Relaxed structures from a DFT study of F on C's site in C (Fd-3m)

They can include metastable forms and reference structures, such as a clean host or a free molecule. Learned potentials proposed many of the starting structures, and made any amorphous part.

A periodic cell (C215F, charge +2, net moment 1 μB), relaxed in HSE06:
216
Lattice="0 0 10.6793 0 -10.6793 0 10.6793 0 0" pbc="T T T"
C 4.182 -6.85 0.268
C 2.05 -4.718 0.268
C 0.444 -10.235 0.445
C 4.006 -10.239 0.443
C 7.569 -10.239 0.443
C 5.81 -8.48 0.43
C 9.344 -8.456 0.445
C 7.569 -6.677 0.443
C 9.34 -4.893 0.443
C 0.42 -3.089 0.43
C 7.565 -3.114 0.445
C 2.223 -1.33 0.443
C 5.785 -1.335 0.445
C 9.34 -1.331 0.443
C 2.23 -8.46 0.452
C 0.44 -6.67 0.452
C 5.79 -4.902 0.452
C 3.998 -3.109 0.452
C 3.115 -9.351 1.335
C 6.683 -9.353 1.336
C 10.227 -9.352 1.335
C 1.312 -7.588 1.343
C 4.906 -7.574 1.33
C 8.455 -7.566 1.335
C 6.68 -5.785 1.335
C 10.228 -5.785 1.335
C 1.325 -3.994 1.33
C 4.899 -4.001 1.336
C 8.455 -4.003 1.335
C 3.115 -2.219 1.335
C 6.681 -2.219 1.333
C 10.226 -2.217 1.336
C 1.333 -0.445 1.335
C 4.897 -0.445 1.335
C 8.454 -0.445 1.335
F 2.953 -5.947 1.497
C 2.223 -10.238 2.227
C 5.786 -10.235 2.225
C 9.341 -10.238 2.226
C 0.426 -8.474 2.232
C 3.998 -8.46 2.22
C 7.566 -8.456 2.224
C 5.791 -6.668 2.218
C 9.341 -6.677 2.227
C 0.44 -4.902 2.22
C 7.569 -4.893 2.227
C 2.232 -3.109 2.218
C 5.808 -3.092 2.242
C 9.344 -3.114 2.225
C 0.444 -1.334 2.224
C 4.007 -1.33 2.227
C 7.568 -1.332 2.227
C 2.114 -6.786 2.336
C 4.182 -4.718 2.4
C 1.33 -9.355 3.12
C 4.895 -9.344 3.114
C 8.453 -9.346 3.116
C 3.107 -7.588 3.138
C 6.674 -7.564 3.114
C 10.224 -7.57 3.12
C 1.312 -5.793 3.138
C 4.906 -5.78 3.125
C 8.455 -5.785 3.116
C 3.12 -3.994 3.125
C 6.687 -3.999 3.122
C 10.235 -4.004 3.114
C 1.336 -2.226 3.114
C 4.901 -2.213 3.122
C 8.457 -2.223 3.117
C 3.115 -0.445 3.116
C 6.677 -0.442 3.117
C 10.233 -0.447 3.116
C 0.442 -10.239 4.008
C 4.005 -10.235 4.006
C 7.565 -10.234 4.006
C 2.218 -8.474 4.024
C 5.784 -8.453 4.003
C 9.34 -8.458 4.008
C 0.426 -6.682 4.024
C 3.998 -6.67 4.01
C 7.566 -6.674 4.006
C 2.23 -4.902 4.01
C 5.81 -4.88 4.03
C 9.344 -4.895 4.006
C 0.447 -3.116 4.003
C 4.019 -3.089 4.03
C 7.572 -3.11 4.01
C 2.225 -1.334 4.006
C 5.79 -1.327 4.01
C 9.345 -1.335 4.006
C 3.114 -9.352 4.902
C 6.675 -9.344 4.894
C 10.232 -9.347 4.897
C 1.33 -7.57 4.905
C 4.895 -7.564 4.894
C 8.453 -7.566 4.896
C 3.115 -5.785 4.901
C 6.683 -5.786 4.903
C 10.227 -5.785 4.902
C 1.336 -4.004 4.894
C 4.901 -3.998 4.907
C 8.457 -4.003 4.897
C 3.113 -2.217 4.903
C 6.678 -2.222 4.898
C 10.235 -2.225 4.894
C 1.333 -0.447 4.896
C 4.897 -0.442 4.897
C 8.455 -0.445 4.895
C 2.224 -10.238 5.788
C 5.786 -10.234 5.784
C 9.344 -10.235 5.785
C 0.442 -8.458 5.789
C 4.005 -8.456 5.785
C 7.565 -8.456 5.784
C 2.223 -6.677 5.788
C 5.786 -6.675 5.785
C 9.341 -6.676 5.788
C 0.444 -4.895 5.785
C 4.006 -4.893 5.789
C 7.569 -4.893 5.789
C 2.225 -3.114 5.785
C 5.79 -3.11 5.792
C 9.345 -3.113 5.784
C 0.444 -1.335 5.784
C 4.007 -1.331 5.789
C 7.566 -1.333 5.786
C 1.333 -9.346 6.676
C 4.897 -9.347 6.672
C 8.455 -9.345 6.674
C 3.115 -7.566 6.674
C 6.677 -7.567 6.672
C 10.233 -7.566 6.676
C 1.333 -5.785 6.674
C 4.897 -5.785 6.675
C 8.454 -5.785 6.675
C 3.115 -4.003 6.675
C 6.677 -4.003 6.678
C 10.232 -4.003 6.672
C 1.333 -2.223 6.672
C 4.896 -2.223 6.678
C 8.455 -2.224 6.674
C 3.115 -0.445 6.675
C 6.676 -0.445 6.674
C 10.234 -0.445 6.674
C 0.444 -10.234 7.564
C 4.007 -10.239 7.56
C 7.566 -10.236 7.563
C 2.225 -8.456 7.563
C 5.79 -8.46 7.557
C 9.345 -8.456 7.564
C 0.444 -6.674 7.563
C 4.007 -6.677 7.56
C 7.568 -6.677 7.561
C 2.223 -4.893 7.56
C 5.785 -4.895 7.565
C 9.34 -4.893 7.56
C 0.44 -3.11 7.557
C 4.004 -3.114 7.565
C 7.564 -3.114 7.565
C 2.222 -1.332 7.561
C 5.786 -1.336 7.565
C 9.343 -1.333 7.563
C 3.113 -9.353 8.446
C 4.901 -7.572 8.442
C 3.115 -5.785 8.449
C 6.681 -5.783 8.448
C 10.226 -5.786 8.446
C 1.328 -3.999 8.442
C 3.116 -2.219 8.448
C 6.678 -9.348 8.452
C 10.235 -9.344 8.454
C 1.336 -7.564 8.455
C 8.457 -7.567 8.452
C 4.894 -4.006 8.456
C 8.452 -4.003 8.452
C 6.674 -2.225 8.455
C 10.231 -2.222 8.451
C 1.333 -0.442 8.452
C 4.896 -0.448 8.452
C 8.455 -0.445 8.453
C 2.225 -10.235 9.343
C 5.79 -10.242 9.339
C 9.345 -10.234 9.343
C 0.447 -8.453 9.345
C 4.019 -8.48 9.319
C 7.572 -8.46 9.339
C 2.232 -6.668 9.338
C 5.808 -6.692 9.321
C 9.344 -6.675 9.343
C 0.42 -4.88 9.319
C 3.998 -4.902 9.339
C 7.565 -4.895 9.344
C 2.207 -3.092 9.321
C 5.783 -3.117 9.346
C 9.337 -3.11 9.339
C 0.44 -1.327 9.339
C 4.004 -1.335 9.344
C 7.564 -1.336 9.343
C 4.901 -9.357 10.228
C 1.336 -9.344 10.234
C 8.457 -9.347 10.233
C 3.12 -7.574 10.223
C 6.687 -7.572 10.228
C 10.235 -7.564 10.234
C 1.325 -5.78 10.223
C 4.898 -5.786 10.231
C 8.455 -5.785 10.232
C 3.114 -4.001 10.231
C 6.673 -4.006 10.235
C 10.222 -3.998 10.228
C 1.328 -2.213 10.228
C 4.894 -2.227 10.235
C 8.452 -2.223 10.233
C 3.115 -0.445 10.232
C 6.677 -0.448 10.233
C 10.232 -0.442 10.233

A periodic cell (C215F, charge +1), relaxed in HSE06:
216
Lattice="0 0 10.6793 0 -10.6793 0 10.6793 0 0" pbc="T T T"
C 4.152 -6.841 0.27
C 2.058 -4.747 0.27
C 0.444 -10.236 0.442
C 4.005 -10.24 0.441
C 7.567 -10.24 0.442
C 2.232 -8.459 0.442
C 5.804 -8.478 0.439
C 9.343 -8.456 0.442
C 0.441 -6.667 0.442
C 7.565 -6.677 0.442
C 5.781 -4.904 0.449
C 9.339 -4.895 0.441
C 0.422 -3.096 0.439
C 3.996 -3.118 0.449
C 7.562 -3.116 0.444
C 2.222 -1.335 0.442
C 5.783 -1.338 0.444
C 9.339 -1.332 0.442
C 6.682 -9.355 1.332
C 3.114 -9.349 1.331
C 10.229 -9.349 1.33
C 1.338 -7.562 1.327
C 4.903 -7.578 1.319
C 8.453 -7.567 1.333
C 6.676 -5.786 1.334
C 10.23 -5.786 1.331
C 1.321 -3.997 1.319
C 4.909 -3.991 1.345
C 8.453 -4.005 1.333
C 3.113 -2.224 1.334
C 6.679 -2.221 1.335
C 10.224 -2.217 1.332
C 1.332 -0.447 1.333
C 4.894 -0.447 1.333
C 8.454 -0.446 1.332
F 3.266 -5.634 1.632
C 2.223 -10.239 2.223
C 5.785 -10.237 2.222
C 9.341 -10.238 2.225
C 0.427 -8.472 2.237
C 4 -8.458 2.215
C 7.564 -8.457 2.222
C 5.785 -6.669 2.22
C 9.34 -6.677 2.223
C 0.441 -4.9 2.215
C 7.566 -4.895 2.225
C 2.23 -3.115 2.22
C 5.799 -3.101 2.231
C 9.342 -3.115 2.222
C 0.442 -1.336 2.222
C 4.005 -1.334 2.225
C 7.566 -1.333 2.224
C 2.062 -6.838 2.389
C 4.114 -4.786 2.36
C 1.33 -9.356 3.119
C 4.893 -9.344 3.111
C 8.451 -9.347 3.114
C 3.11 -7.579 3.126
C 6.672 -7.565 3.112
C 10.223 -7.57 3.119
C 1.321 -5.789 3.126
C 8.453 -5.786 3.114
C 6.684 -4.001 3.121
C 10.235 -4.007 3.111
C 1.334 -2.228 3.112
C 4.898 -2.215 3.12
C 8.455 -2.225 3.115
C 3.114 -0.446 3.114
C 6.675 -0.444 3.115
C 10.232 -0.448 3.114
C 4.929 -5.772 3.152
C 3.128 -3.971 3.152
C 0.439 -10.242 4.007
C 4.004 -10.236 4.003
C 7.563 -10.235 4.003
C 2.213 -8.479 4.026
C 5.782 -8.455 4.001
C 9.337 -8.46 4.007
C 0.42 -6.687 4.026
C 4.002 -6.668 4.013
C 7.564 -6.676 4.004
C 2.232 -4.897 4.013
C 5.809 -4.889 4.03
C 9.343 -4.896 4.003
C 0.445 -3.117 4.001
C 4.01 -3.091 4.03
C 7.569 -3.112 4.007
C 2.224 -1.335 4.004
C 5.787 -1.331 4.007
C 9.343 -1.337 4.003
C 3.115 -9.354 4.901
C 6.673 -9.346 4.892
C 10.231 -9.348 4.895
C 1.328 -7.572 4.905
C 4.894 -7.566 4.894
C 8.451 -7.567 4.894
C 3.114 -5.785 4.902
C 6.685 -5.785 4.905
C 10.225 -5.784 4.901
C 1.333 -4.006 4.894
C 4.901 -3.999 4.908
C 8.456 -4.004 4.895
C 3.115 -2.215 4.905
C 6.676 -2.224 4.896
C 10.233 -2.226 4.892
C 1.332 -0.448 4.894
C 4.895 -0.444 4.895
C 8.453 -0.446 4.894
C 2.222 -10.239 5.786
C 5.784 -10.235 5.782
C 9.342 -10.237 5.784
C 0.439 -8.461 5.789
C 4.004 -8.457 5.784
C 7.563 -8.457 5.782
C 2.222 -6.677 5.788
C 5.786 -6.676 5.785
C 9.339 -6.677 5.786
C 0.442 -4.896 5.784
C 4.006 -4.893 5.789
C 7.569 -4.895 5.788
C 2.224 -3.114 5.785
C 5.788 -3.112 5.79
C 9.343 -3.115 5.782
C 0.443 -1.337 5.782
C 4.004 -1.331 5.788
C 7.564 -1.335 5.784
C 1.332 -9.348 6.674
C 4.895 -9.348 6.671
C 8.453 -9.347 6.673
C 3.113 -7.568 6.673
C 6.675 -7.568 6.671
C 10.231 -7.568 6.674
C 1.331 -5.786 6.673
C 4.895 -5.786 6.674
C 8.454 -5.786 6.672
C 3.113 -4.004 6.674
C 6.676 -4.004 6.676
C 10.23 -4.004 6.671
C 1.332 -2.224 6.671
C 4.895 -2.224 6.676
C 8.453 -2.226 6.673
C 3.114 -0.446 6.672
C 6.674 -0.446 6.673
C 10.232 -0.447 6.673
C 0.442 -10.236 7.563
C 4.004 -10.241 7.558
C 7.564 -10.237 7.562
C 2.223 -8.459 7.56
C 5.787 -8.46 7.558
C 9.343 -8.457 7.563
C 0.441 -6.677 7.56
C 4.004 -6.678 7.56
C 7.568 -6.677 7.558
C 2.222 -4.895 7.56
C 5.785 -4.896 7.562
C 9.337 -4.895 7.558
C 0.44 -3.113 7.558
C 4.003 -3.114 7.562
C 7.563 -3.115 7.564
C 2.223 -1.332 7.558
C 5.784 -1.337 7.564
C 9.342 -1.336 7.562
C 3.114 -9.357 8.441
C 4.898 -7.572 8.442
C 3.112 -5.787 8.448
C 6.682 -5.787 8.443
C 10.221 -5.786 8.441
C 1.328 -4.002 8.442
C 3.113 -2.217 8.443
C 6.675 -9.348 8.451
C 10.233 -9.346 8.453
C 1.333 -7.566 8.451
C 8.455 -7.568 8.451
C 4.892 -4.008 8.453
C 8.45 -4.005 8.452
C 6.672 -2.227 8.454
C 10.231 -2.225 8.451
C 1.332 -0.445 8.451
C 4.895 -0.449 8.452
C 8.453 -0.447 8.452
C 2.224 -10.237 9.34
C 5.786 -10.241 9.34
C 9.343 -10.236 9.342
C 0.444 -8.455 9.342
C 4.007 -8.481 9.317
C 7.567 -8.459 9.34
C 2.225 -6.675 9.335
C 5.804 -6.68 9.32
C 9.341 -6.676 9.34
C 0.418 -4.893 9.317
C 3.998 -4.901 9.338
C 7.563 -4.897 9.342
C 2.219 -3.095 9.32
C 5.781 -3.119 9.344
C 9.337 -3.113 9.34
C 0.44 -1.332 9.34
C 4.003 -1.337 9.342
C 7.562 -1.337 9.342
C 4.897 -9.356 10.227
C 1.334 -9.345 10.232
C 8.455 -9.348 10.231
C 3.119 -7.581 10.211
C 6.681 -7.57 10.228
C 10.234 -7.565 10.232
C 1.318 -5.78 10.211
C 4.901 -5.797 10.216
C 8.452 -5.786 10.231
C 3.103 -3.998 10.216
C 6.669 -4.008 10.234
C 10.223 -4.002 10.227
C 1.329 -2.218 10.228
C 4.891 -2.23 10.234
C 8.45 -2.225 10.232
C 3.113 -0.447 10.231
C 6.674 -0.449 10.232
C 10.231 -0.444 10.231

A periodic cell (C215F, charge +1), relaxed in HSE06:
216
Lattice="0 0 10.6793 0 -10.6793 0 10.6793 0 0" pbc="T T T"
C 4.166 -6.841 0.283
C 2.075 -4.722 0.28
C 0.442 -10.237 0.445
C 4.006 -10.239 0.443
C 7.568 -10.237 0.443
C 5.807 -8.478 0.434
C 9.343 -8.456 0.445
C 7.567 -6.675 0.444
C 9.342 -4.893 0.443
C 0.424 -3.092 0.441
C 4.003 -3.107 0.446
C 7.566 -3.113 0.445
C 2.223 -1.332 0.443
C 5.787 -1.333 0.444
C 9.339 -1.33 0.444
C 2.225 -8.464 0.453
C 0.443 -6.671 0.452
C 5.787 -4.894 0.454
C 3.113 -9.354 1.336
C 6.682 -9.352 1.337
C 10.222 -9.356 1.336
C 1.299 -7.604 1.349
C 4.907 -7.577 1.332
C 8.454 -7.566 1.335
C 6.677 -5.783 1.335
C 10.231 -5.785 1.335
C 1.326 -3.988 1.324
C 4.909 -3.984 1.34
C 8.455 -4.004 1.335
C 3.115 -2.221 1.334
C 6.686 -2.213 1.335
C 10.225 -2.215 1.334
C 1.332 -0.447 1.335
C 4.896 -0.445 1.335
C 8.453 -0.444 1.335
F 2.962 -6.083 1.487
C 2.221 -10.241 2.228
C 5.786 -10.236 2.225
C 9.338 -10.24 2.226
C 0.419 -8.482 2.232
C 3.996 -8.464 2.224
C 7.564 -8.455 2.225
C 5.787 -6.667 2.221
C 9.341 -6.676 2.226
C 0.447 -4.901 2.217
C 7.568 -4.893 2.226
C 2.229 -3.111 2.22
C 5.809 -3.089 2.228
C 9.344 -3.114 2.224
C 0.442 -1.335 2.225
C 4.006 -1.332 2.226
C 7.569 -1.33 2.225
C 2.114 -6.812 2.335
C 4.169 -4.722 2.374
C 1.327 -9.36 3.122
C 4.895 -9.346 3.115
C 8.451 -9.346 3.117
C 3.1 -7.604 3.15
C 6.672 -7.563 3.114
C 10.223 -7.572 3.12
C 1.319 -5.797 3.13
C 4.906 -5.771 3.124
C 8.454 -5.785 3.116
C 3.125 -3.988 3.123
C 6.684 -3.999 3.119
C 10.238 -4.006 3.112
C 1.336 -2.226 3.113
C 4.9 -2.214 3.119
C 8.457 -2.224 3.116
C 3.114 -0.447 3.117
C 6.677 -0.443 3.117
C 10.231 -0.448 3.117
C 0.44 -10.242 4.009
C 4.004 -10.237 4.007
C 7.564 -10.234 4.006
C 2.217 -8.482 4.03
C 5.783 -8.453 4.004
C 9.338 -8.458 4.009
C 0.429 -6.683 4.02
C 3.997 -6.671 4.006
C 7.565 -6.674 4.006
C 2.232 -4.901 4.003
C 5.806 -4.891 4.025
C 9.345 -4.895 4.005
C 0.447 -3.116 4.002
C 4.008 -3.092 4.025
C 7.57 -3.112 4.007
C 2.224 -1.335 4.007
C 5.788 -1.33 4.008
C 9.344 -1.336 4.006
C 3.113 -9.356 4.906
C 6.674 -9.344 4.895
C 10.231 -9.348 4.897
C 1.329 -7.572 4.906
C 4.893 -7.563 4.893
C 8.452 -7.566 4.896
C 3.114 -5.785 4.897
C 6.683 -5.784 4.904
C 10.228 -5.786 4.9
C 1.337 -4.006 4.891
C 4.899 -4 4.903
C 8.457 -4.004 4.896
C 3.115 -2.215 4.904
C 6.676 -2.224 4.896
C 10.235 -2.226 4.894
C 1.333 -0.448 4.897
C 4.896 -0.444 4.897
C 8.454 -0.446 4.895
C 2.223 -10.24 5.79
C 5.785 -10.234 5.784
C 9.343 -10.236 5.786
C 0.44 -8.458 5.79
C 4.004 -8.456 5.786
C 7.564 -8.455 5.784
C 2.223 -6.676 5.787
C 5.785 -6.674 5.785
C 9.341 -6.676 5.788
C 0.444 -4.895 5.783
C 4.006 -4.893 5.786
C 7.568 -4.894 5.789
C 2.225 -3.114 5.784
C 5.787 -3.112 5.789
C 9.345 -3.115 5.784
C 0.444 -1.336 5.784
C 4.005 -1.33 5.789
C 7.565 -1.335 5.785
C 1.332 -9.346 6.677
C 4.895 -9.346 6.673
C 8.454 -9.345 6.675
C 3.114 -7.566 6.675
C 6.675 -7.566 6.673
C 10.232 -7.566 6.676
C 1.333 -5.785 6.674
C 4.895 -5.784 6.674
C 8.453 -5.784 6.675
C 3.115 -4.004 6.674
C 6.676 -4.003 6.676
C 10.233 -4.004 6.671
C 1.333 -2.224 6.672
C 4.896 -2.223 6.676
C 8.454 -2.225 6.674
C 3.114 -0.444 6.675
C 6.675 -0.445 6.674
C 10.233 -0.446 6.674
C 0.443 -10.234 7.565
C 4.006 -10.237 7.561
C 7.565 -10.236 7.563
C 2.224 -8.455 7.564
C 5.788 -8.458 7.558
C 9.344 -8.455 7.565
C 0.443 -6.674 7.564
C 4.005 -6.675 7.561
C 7.566 -6.676 7.563
C 2.223 -4.893 7.561
C 5.784 -4.894 7.564
C 9.34 -4.894 7.56
C 0.442 -3.112 7.559
C 4.004 -3.113 7.563
C 7.564 -3.114 7.565
C 2.224 -1.33 7.559
C 5.785 -1.335 7.564
C 9.343 -1.335 7.563
C 3.112 -9.352 8.447
C 4.898 -7.57 8.444
C 10.225 -5.784 8.445
C 1.33 -3.999 8.444
C 3.114 -2.213 8.443
C 6.676 -9.346 8.452
C 10.234 -9.344 8.455
C 1.335 -7.563 8.456
C 8.456 -7.566 8.453
C 3.114 -5.783 8.451
C 6.678 -5.782 8.451
C 4.894 -4.004 8.456
C 8.452 -4.003 8.452
C 6.674 -2.225 8.454
C 10.232 -2.224 8.452
C 1.332 -0.443 8.452
C 4.896 -0.446 8.452
C 8.454 -0.445 8.453
C 2.224 -10.236 9.343
C 5.789 -10.241 9.34
C 9.344 -10.234 9.343
C 0.445 -8.453 9.346
C 4.015 -8.478 9.321
C 7.57 -8.458 9.34
C 2.228 -6.667 9.342
C 5.801 -6.689 9.328
C 9.343 -6.674 9.343
C 0.424 -4.891 9.323
C 3.995 -4.894 9.341
C 7.564 -4.894 9.344
C 2.221 -3.089 9.319
C 5.783 -3.114 9.345
C 9.34 -3.112 9.341
C 0.441 -1.33 9.341
C 4.005 -1.333 9.341
C 7.564 -1.335 9.343
C 4.9 -9.356 10.229
C 1.334 -9.346 10.234
C 8.456 -9.346 10.233
C 3.117 -7.577 10.222
C 6.684 -7.57 10.23
C 10.235 -7.563 10.235
C 1.325 -5.771 10.222
C 4.89 -5.778 10.239
C 8.454 -5.784 10.233
C 3.109 -3.984 10.219
C 6.673 -4.004 10.235
C 10.226 -4 10.23
C 1.33 -2.214 10.229
C 4.895 -2.223 10.234
C 8.452 -2.223 10.232
C 3.114 -0.445 10.232
C 6.676 -0.446 10.233
C 10.232 -0.444 10.232

A periodic cell (C215F, net moment 1 μB), relaxed in HSE06:
216
Lattice="0 0 10.6793 0 -10.6793 0 10.6793 0 0" pbc="T T T"
C 4.154 -6.849 0.275
C 2.052 -4.746 0.275
C 0.443 -10.237 0.443
C 4.006 -10.236 0.443
C 7.57 -10.239 0.444
C 2.225 -8.459 0.444
C 5.807 -8.476 0.445
C 9.342 -8.457 0.443
C 0.441 -6.675 0.444
C 7.567 -6.675 0.444
C 9.343 -4.894 0.443
C 0.424 -3.093 0.445
C 7.567 -3.113 0.446
C 2.225 -1.333 0.444
C 5.787 -1.333 0.446
C 9.341 -1.33 0.444
C 5.786 -4.897 0.454
C 4.003 -3.114 0.454
C 6.686 -9.354 1.333
C 10.223 -9.357 1.334
C 3.114 -9.346 1.333
C 1.316 -7.584 1.335
C 4.906 -7.58 1.321
C 8.455 -7.565 1.334
C 6.679 -5.783 1.336
C 10.234 -5.786 1.332
C 1.32 -3.994 1.321
C 8.457 -4.003 1.335
C 3.118 -2.221 1.336
C 6.689 -2.211 1.338
C 10.225 -2.214 1.333
C 1.335 -0.445 1.334
C 4.897 -0.443 1.335
C 8.456 -0.444 1.334
C 4.937 -3.963 1.356
F 3.363 -5.536 1.591
C 2.225 -10.236 2.224
C 5.788 -10.234 2.225
C 9.34 -10.239 2.224
C 0.421 -8.479 2.222
C 4.001 -8.453 2.218
C 7.566 -8.455 2.224
C 5.786 -6.665 2.221
C 9.343 -6.675 2.224
C 0.447 -4.899 2.218
C 7.57 -4.892 2.227
C 2.235 -3.114 2.221
C 5.815 -3.085 2.233
C 9.346 -3.112 2.225
C 0.445 -1.334 2.224
C 4.009 -1.33 2.227
C 7.572 -1.328 2.226
C 2.057 -6.844 2.365
C 4.139 -4.762 2.356
C 1.331 -9.353 3.117
C 4.894 -9.341 3.112
C 8.454 -9.345 3.115
C 3.103 -7.578 3.121
C 6.674 -7.562 3.113
C 10.227 -7.569 3.117
C 1.322 -5.797 3.121
C 8.457 -5.784 3.116
C 6.692 -3.995 3.124
C 10.238 -4.006 3.112
C 1.338 -2.226 3.113
C 4.905 -2.208 3.124
C 8.46 -2.221 3.117
C 3.116 -0.443 3.116
C 6.679 -0.44 3.117
C 10.235 -0.446 3.115
C 4.938 -5.761 3.155
C 3.139 -3.962 3.155
C 0.444 -10.238 4.006
C 4.006 -10.233 4.006
C 7.566 -10.232 4.005
C 2.226 -8.474 4.023
C 5.784 -8.451 4.002
C 9.342 -8.456 4.006
C 0.426 -6.674 4.023
C 4.003 -6.664 4.004
C 7.567 -6.673 4.006
C 2.236 -4.897 4.004
C 5.815 -4.885 4.034
C 9.346 -4.894 4.006
C 0.449 -3.116 4.002
C 4.015 -3.085 4.034
C 7.574 -3.109 4.01
C 2.227 -1.333 4.006
C 5.791 -1.326 4.01
C 9.348 -1.334 4.005
C 3.115 -9.353 4.903
C 6.675 -9.342 4.894
C 10.234 -9.345 4.895
C 1.333 -7.567 4.901
C 4.894 -7.562 4.892
C 8.454 -7.565 4.895
C 3.118 -5.782 4.897
C 6.689 -5.781 4.908
C 10.227 -5.785 4.903
C 1.339 -4.006 4.892
C 4.905 -3.995 4.911
C 8.46 -4.002 4.897
C 3.119 -2.211 4.908
C 6.68 -2.22 4.899
C 10.237 -2.225 4.894
C 1.335 -0.446 4.895
C 4.898 -0.44 4.897
C 8.457 -0.443 4.895
C 2.226 -10.238 5.788
C 5.787 -10.232 5.784
C 9.345 -10.234 5.785
C 0.444 -8.456 5.787
C 4.005 -8.455 5.784
C 7.565 -8.454 5.783
C 2.225 -6.675 5.786
C 5.787 -6.673 5.786
C 9.341 -6.674 5.788
C 0.446 -4.895 5.784
C 4.009 -4.892 5.789
C 7.572 -4.893 5.791
C 2.227 -3.113 5.786
C 5.791 -3.109 5.793
C 9.348 -3.113 5.784
C 0.446 -1.335 5.783
C 4.007 -1.328 5.791
C 7.568 -1.332 5.786
C 1.334 -9.346 6.674
C 4.897 -9.345 6.672
C 8.455 -9.344 6.674
C 3.116 -7.565 6.674
C 6.677 -7.565 6.672
C 10.234 -7.566 6.674
C 1.335 -5.784 6.674
C 4.897 -5.784 6.676
C 8.456 -5.784 6.674
C 3.116 -4.003 6.676
C 6.678 -4.002 6.679
C 10.235 -4.003 6.672
C 1.335 -2.223 6.672
C 4.898 -2.222 6.679
C 8.457 -2.223 6.675
C 3.116 -0.444 6.674
C 6.677 -0.443 6.675
C 10.235 -0.445 6.674
C 0.445 -10.234 7.564
C 4.006 -10.239 7.559
C 7.566 -10.234 7.564
C 2.225 -8.457 7.561
C 5.788 -8.456 7.56
C 9.345 -8.455 7.564
C 0.443 -6.675 7.561
C 4.006 -6.676 7.562
C 7.57 -6.674 7.559
C 2.225 -4.894 7.562
C 5.787 -4.894 7.565
C 9.34 -4.894 7.559
C 0.444 -3.113 7.56
C 4.006 -3.113 7.565
C 7.566 -3.113 7.566
C 2.226 -1.331 7.559
C 5.787 -1.334 7.566
C 9.345 -1.334 7.564
C 3.116 -9.357 8.441
C 4.898 -7.569 8.445
C 6.685 -5.785 8.445
C 10.223 -5.784 8.441
C 1.331 -4.002 8.445
C 3.115 -2.215 8.445
C 6.676 -9.345 8.453
C 10.235 -9.344 8.453
C 1.335 -7.565 8.453
C 8.456 -7.566 8.452
C 3.114 -5.786 8.453
C 4.893 -4.007 8.458
C 8.454 -4.003 8.453
C 6.675 -2.225 8.456
C 10.234 -2.224 8.453
C 1.334 -0.444 8.452
C 4.897 -0.446 8.453
C 8.455 -0.445 8.454
C 2.225 -10.237 9.341
C 5.788 -10.238 9.342
C 9.345 -10.234 9.343
C 0.445 -8.455 9.343
C 4.003 -8.48 9.319
C 7.568 -8.457 9.341
C 2.226 -6.674 9.341
C 5.806 -6.674 9.324
C 9.342 -6.675 9.341
C 0.42 -4.897 9.319
C 3.999 -4.901 9.346
C 7.566 -4.895 9.343
C 2.226 -3.094 9.324
C 5.783 -3.117 9.347
C 9.341 -3.112 9.342
C 0.444 -1.332 9.341
C 4.005 -1.334 9.343
C 7.565 -1.335 9.344
C 4.899 -9.353 10.229
C 1.335 -9.346 10.233
C 8.456 -9.346 10.232
C 3.119 -7.585 10.215
C 6.683 -7.568 10.23
C 10.233 -7.565 10.233
C 1.315 -5.782 10.215
C 4.904 -5.798 10.221
C 8.455 -5.785 10.233
C 3.102 -3.996 10.221
C 6.674 -4.006 10.236
C 10.226 -4.001 10.229
C 1.332 -2.217 10.23
C 4.894 -2.226 10.236
C 8.454 -2.223 10.233
C 3.115 -0.445 10.233
C 6.677 -0.446 10.233
C 10.233 -0.444 10.232
